Relaxed structures: Fd-3m La2Hf2O7(110) on F-43m TaRuSb(110)

1 cell of La2Hf2O7(110) on 3 of TaRuSb(110), with [1-10] along [1-1-2]; the film is strained by −0.9% and −0.9% in the plane and +0.8% along its normal. The learned potential PET-MAD placed the film on the substrate, for up to three pairs of terminations. DFT then relaxed up to 6 Å on each side of the interface, with the rest of the substrate held and the rest of the film rigid, and the same atoms of each slab alone.

The interface (20 Hf, 20 La, 70 O, 33 Ru, 33 Sb and 33 Ta atoms), relaxed in r2SCAN+rVV10:
209
Lattice="4.342 6.1405 0 -8.684 6.1405 0 0 0 57.6" pbc="T T F"
Sb 0.003 2.966 7.147
Sb -4.339 9.106 7.147
Sb 0.003 9.106 7.147
Ru -6.508 4.646 7.459
Ru -2.166 4.646 7.459
Ru 2.176 4.646 7.459
Ta -8.682 6.138 7.459
Ta -4.34 6.138 7.459
Ta 0.002 6.138 7.459
Ta -2.169 3.086 9.43
Ta 2.173 3.086 9.43
Ta -2.169 9.227 9.43
Ru 0 1.496 9.499
Ru -4.342 7.636 9.499
Ru 0 7.636 9.499
Sb -6.513 6.159 9.554
Sb -2.171 6.159 9.554
Sb 2.171 6.159 9.554
Sb 0 3.068 11.642
Sb -4.342 9.208 11.642
Sb 0 9.208 11.642
Ru -6.513 4.607 11.676
Ru -2.171 4.607 11.676
Ru 2.171 4.607 11.676
Ta -4.34 6.13 11.688
Ta 0.002 6.13 11.688
Ta -4.34 12.27 11.688
Ru 0 1.535 13.827
Ta -2.171 3.07 13.827
Ta 2.171 3.07 13.827
Sb -6.513 6.141 13.827
Sb -2.171 6.141 13.827
Sb 2.171 6.141 13.827
Ru -4.342 7.676 13.827
Ru 0 7.676 13.827
Ta -2.171 9.211 13.827
Ta 0 0 15.998
Sb -4.342 3.07 15.998
Sb 0 3.07 15.998
Ru -6.513 4.605 15.998
Ru -2.171 4.605 15.998
Ru 2.171 4.605 15.998
Ta -4.342 6.141 15.998
Ta 0 6.141 15.998
Sb -4.342 9.211 15.998
Ru 0 1.535 18.169
Ta -2.171 3.07 18.169
Ta 2.171 3.07 18.169
Sb -6.513 6.141 18.169
Sb -2.171 6.141 18.169
Sb 2.171 6.141 18.169
Ru -4.342 7.676 18.169
Ru 0 7.676 18.169
Ta -2.171 9.211 18.169
Ta 0 0 20.34
Sb -4.342 3.07 20.34
Sb 0 3.07 20.34
Ru -6.513 4.605 20.34
Ru -2.171 4.605 20.34
Ru 2.171 4.605 20.34
Ta -4.342 6.141 20.34
Ta 0 6.141 20.34
Sb -4.342 9.211 20.34
Ru 0 1.535 22.511
Ta -2.171 3.07 22.511
Ta 2.171 3.07 22.511
Sb -6.513 6.141 22.511
Sb -2.171 6.141 22.511
Sb 2.171 6.141 22.511
Ru -4.342 7.676 22.511
Ru 0 7.676 22.511
Ta -2.171 9.211 22.511
Sb -0.004 3.081 24.664
Ru -6.508 4.609 24.682
Ru -2.187 4.606 24.667
Ru 2.179 4.599 24.697
Ta -4.345 6.139 24.671
Ta 0.001 6.146 24.693
Ta 4.333 6.135 24.678
Sb -4.319 9.212 24.674
Sb -0.023 9.208 24.67
Ru -0.006 1.491 26.783
Ta -2.257 3.078 26.822
Sb -6.514 6.16 26.821
Sb -2.148 6.187 26.803
Ru -4.336 7.662 26.847
Sb 2.139 6.141 26.887
Ru -0.006 7.693 26.853
Ta -6.427 9.232 26.851
Ta -2.166 9.236 26.916
Sb -0.02 3.315 28.568
Ru -2.219 4.71 28.894
Ta -4.357 6.143 28.941
Ru -6.491 4.674 28.971
Ta -4.306 12.193 28.972
Ru 2.218 4.669 29.084
Sb 0.003 9.207 29.131
Ta -0.061 6.211 29.173
Sb -4.289 9.068 29.18
O -0.06 0.747 30.707
O 0.151 6.206 31.201
O 2.107 4.231 31.282
Hf 2.353 6.286 31.388
La -0.107 3.4 31.538
O -2.17 2.097 31.861
La -6.997 6.147 32.398
O -1.829 4.682 32.695
O -4.856 6.876 33.043
La -5.226 9.361 33.035
O 1.197 2.239 33.107
O 3.195 5.846 33.135
Hf -0.938 6.476 33.105
O -0.576 8.451 33.052
O -3.13 10.229 33.093
Hf -3.134 3.205 33.236
O 0.429 5.761 34.28
O -2.163 2.267 34.683
O -4.012 4.293 34.73
O -2.155 6.858 34.656
Hf -4.219 6.37 34.911
La -2.044 9.483 34.929
Hf 2.379 6.273 35.011
La 0.338 2.978 35.125
O 2.502 4.266 35.365
O -6.14 5.863 35.367
O -4.365 8.368 35.354
O -0.146 0.681 35.601
La -3.104 3.283 36.926
O -0.867 3.998 36.88
O -3.468 5.852 36.915
Hf -7.394 6.269 36.938
O 1.558 6.754 36.876
O -0.933 8.635 36.906
Hf -5.22 9.381 36.937
O -3.443 10.401 36.941
La -0.977 6.327 36.951
O -7.006 8.323 36.951
O -0.012 0.659 38.496
O 2.539 4.272 38.496
O -6.149 5.814 38.495
O -4.361 8.342 38.497
La 0.175 3.236 38.837
Hf -4.168 6.309 38.837
Hf 2.347 6.307 38.836
La -1.996 9.377 38.837
O -2.19 2.201 39.178
O -3.971 4.275 39.18
O 0.363 5.814 39.177
O -2.184 6.8 39.18
Hf -0.909 6.307 40.75
O -4.865 6.797 40.75
O -0.534 8.343 40.748
O 1.249 2.476 40.75
Hf -3.081 3.237 40.75
O -1.286 4.271 40.753
O 3.041 5.817 40.751
La -7.425 6.306 40.75
La -5.253 9.377 40.75
O -3.07 10.137 40.751
O -2.189 2.201 42.324
O -3.974 4.272 42.322
O 0.364 5.814 42.321
O -2.183 6.8 42.322
La 0.175 3.236 42.664
Hf -4.166 6.307 42.663
Hf 2.345 6.309 42.664
La -1.996 9.376 42.663
O -0.013 0.66 43.006
O 2.542 4.275 43.006
O -6.15 5.814 43.003
O -4.361 8.341 43.005
La -3.082 3.237 44.577
O -0.899 3.996 44.578
O -3.473 5.817 44.577
Hf -7.422 6.307 44.576
La -0.912 6.306 44.577
O 1.648 6.797 44.576
O -7.047 8.343 44.575
O -0.922 8.617 44.577
Hf -5.252 9.377 44.577
O -3.457 10.411 44.58
O -0.022 0.685 46.116
O 2.516 4.273 46.119
O -6.146 5.817 46.111
O -4.365 8.339 46.113
La 0.299 3.145 46.385
Hf 2.394 6.273 46.419
Hf -4.215 6.341 46.599
La -2.018 9.397 46.62
O -2.143 2.21 46.82
O 0.372 5.767 46.82
O -3.982 4.285 46.901
O -2.198 6.812 46.903
Hf -3.042 3.097 48.326
O 3.042 5.819 48.32
Hf -0.763 6.322 48.324
O -5.071 6.948 48.394
O -0.502 8.325 48.427
O -3.18 10.216 48.38
O 1.034 2.628 48.453
La -7.381 6.32 48.522
La -5.251 9.338 48.509
O -1.612 4.504 48.74
O -2.244 2.13 49.917
O 0.413 5.889 49.917
Hf 2.492 6.208 50.139
La 0.029 3.355 50.293
O 0.034 0.793 50.499
O 2.426 4.186 50.49

The strained slab of Fd-3m La2Hf2O7(110) alone (20 Hf, 20 La and 70 O atoms), relaxed in r2SCAN+rVV10:
110
Lattice="4.342 6.1405 0 -8.684 6.1405 0 0 0 33.6" pbc="T T F"
O -0.008 0.797 7.049
O 2.384 4.183 7.049
La -0.017 3.345 7.248
Hf 2.453 6.202 7.401
O -2.276 2.127 7.615
O 0.376 5.877 7.615
O -1.661 4.505 8.776
La -7.453 6.324 9.036
La -5.307 9.359 9.037
O 1.008 2.618 9.099
O -5.113 6.946 9.131
O -0.519 8.303 9.115
O -3.214 10.209 9.124
Hf -3.06 3.082 9.218
O 2.994 5.819 9.219
Hf -0.786 6.299 9.218
O -4.004 4.274 10.627
O -2.225 6.791 10.627
O -2.147 2.202 10.711
O 0.348 5.731 10.712
Hf -4.254 6.338 10.89
La -2.032 9.373 10.867
La 0.277 3.134 11.195
Hf 2.366 6.263 11.156
O -0.034 0.643 11.428
O 2.522 4.259 11.43
O -6.161 5.779 11.418
O -4.363 8.322 11.419
O -3.515 5.816 12.939
O -0.977 8.626 12.917
La -3.162 3.299 12.967
O -0.946 3.998 12.97
Hf -7.41 6.254 12.975
La -1.024 6.321 12.968
O 1.601 6.804 12.964
O -7.058 8.32 12.976
Hf -5.227 9.341 12.976
O -3.494 10.406 13.003
O -0.033 0.643 14.538
O 2.518 4.256 14.538
O -6.17 5.798 14.537
O -4.381 8.325 14.54
La 0.154 3.219 14.879
Hf -4.189 6.292 14.88
Hf 2.326 6.29 14.879
La -2.017 9.361 14.88
O -2.211 2.184 15.221
O -3.992 4.258 15.223
O 0.342 5.797 15.219
O -2.205 6.784 15.222
O 1.228 2.46 16.793
Hf -3.102 3.22 16.793
O -1.306 4.254 16.796
O 3.02 5.801 16.793
La -7.446 6.29 16.793
Hf -0.93 6.29 16.792
O -4.886 6.781 16.792
O -0.555 8.327 16.791
La -5.274 9.361 16.793
O -3.091 10.12 16.794
O -2.21 2.185 18.366
O -3.995 4.256 18.365
O 0.343 5.798 18.364
O -2.204 6.784 18.365
La 0.155 3.22 18.707
Hf -4.187 6.29 18.705
Hf 2.324 6.292 18.707
La -2.017 9.36 18.706
O -0.034 0.643 19.049
O 2.521 4.258 19.049
O -6.171 5.797 19.046
O -4.382 8.325 19.047
La -3.103 3.22 20.619
O -0.92 3.98 20.62
O -3.493 5.801 20.62
Hf -7.443 6.29 20.619
La -0.933 6.29 20.619
O 1.627 6.781 20.619
O -7.068 8.327 20.617
O -0.942 8.601 20.619
Hf -5.273 9.361 20.619
O -3.478 10.395 20.622
O -0.042 0.669 22.159
O 2.495 4.257 22.161
O -6.167 5.801 22.154
O -4.386 8.322 22.156
La 0.278 3.128 22.428
Hf 2.373 6.257 22.461
Hf -4.236 6.325 22.642
La -2.039 9.38 22.663
O -2.164 2.193 22.862
O -4.003 4.269 22.944
O 0.351 5.75 22.862
O -2.219 6.795 22.946
Hf -3.063 3.08 24.369
O 3.021 5.803 24.363
Hf -0.784 6.305 24.367
O -5.092 6.932 24.437
O -3.201 10.2 24.422
O 1.013 2.611 24.496
O -0.523 8.309 24.469
La -7.402 6.303 24.564
La -5.272 9.321 24.552
O -1.633 4.487 24.783
O -2.265 2.113 25.959
O 0.393 5.872 25.959
Hf 2.471 6.192 26.182
La 0.008 3.338 26.336
O 0.013 0.777 26.541
O 2.405 4.169 26.533
